Relaxed crystal structures

Sr2BiVO6 (Cmc21), relaxed in r2SCAN+U:
{"group": "Cmc2_1", "cell": {"a": 9.411, "b": 12.299, "c": 5.717}, "sites": [["Sr", "8b", 0.1968, 0.1093, 0], ["Bi", "4a", 0, 0.4165, 0.0179], ["V", "4a", 0, 0.1846, 0.4514], ["O", "4a", 0, 0.0553, 0.3359], ["O", "4a", 0, 0.1874, 0.7509], ["O", "8b", 0.1431, 0.4951, 0.7573], ["O", "8b", 0.1475, 0.2456, 0.3352]]}

CaVO2 (Fd-3m), relaxed in r2SCAN+U:
{"group": "Fd-3m", "origin": 2, "cell": {"a": 9.059}, "sites": [["Ca", "16c", 0, 0, 0], ["V", "16d", 0.5, 0.5, 0.5], ["O", "32e", 0.2574, 0.2574, 0.2574]]}
